Computed properties of Li2MgHgN2 (R3m)

This crystal was modelled from Li2MgZnN2 (R3m; itself a constructed crystal) by replacing Zn by Hg.

How was it computed?
Structure relaxed by r2SCAN in the program VASP. Also run on that structure: the hybrid HSE06 (Quantum ESPRESSO). Relaxed separately: PBEsol (Quantum ESPRESSO) and the machine-learned potential PET-OMat-S.

Computing times, on virtual CPUs of a shared AMD EPYC server
Method | k-points | One run
r2SCAN (VASP) | 9×9×9 | not given
PBEsol (Quantum ESPRESSO) | 9×9×9 | 4.7 min on 1 CPU
r2SCAN+rVV10 (VASP) | 9×9×9 | not given
LMBJ (VASP) | 9×9×9 | not given
r2SCANh (VASP) | 5×5×5 | not given
HSE06 (Quantum ESPRESSO) | 5×5×5 | 25 min on 16 CPUs
PET-OMat-S | n/a | under 1 s on 1 CPU
One run is the wall time to compute the 6-atom cell from scratch, at fixed geometry with those k-points, plus any analysis of its bands, orbitals and charges, which differs between methods.

Spin-orbit coupling is left out of the properties listed below, though the crystal holds Hg.

Where are the atoms?
The crystal is trigonal (R3m). Its primitive cell in extended XYZ format, in Å:
6
Lattice="1.7866 3.0946 0 -1.7866 3.0946 0 0 -2.063 6.3442" pbc="T T T"
Li 0 0 0.05
Li 0 2.063 3.159
N 0 2.063 5.973
N 0 0 2.377
Mg 0 4.126 1.695
Hg 0 0 4.758

What is known of its stability?
At 0 K, PBEsol finds no imaginary vibration at the zone centre.

What does the calculation predict?
Band gap (eV): r2SCAN gives 0.00, HSE06 gives 0.35, PBEsol gives 0.00
Formation energy (eV/atom): r2SCAN gives −0.259, PBEsol gives −0.218, PET-OMat-S gives −0.169
Volume per atom (Å³): r2SCAN gives 11.69, PBEsol gives 11.65, PET-OMat-S gives 12.07
Bulk modulus (GPa): PBEsol gives 94, PET-OMat-S gives 84
Shear modulus (GPa): PBEsol gives 48, PET-OMat-S gives 48
Debye temperature from elasticity (K): PBEsol gives 401, PET-OMat-S gives 406
Highest TO phonon at Γ (cm⁻¹): PBEsol gives 519, PET-OMat-S gives 518

It has no band gap in r2SCAN. Local-orbital LDA in the program SIESTA disagrees on the formation energy, giving −0.568 eV/atom.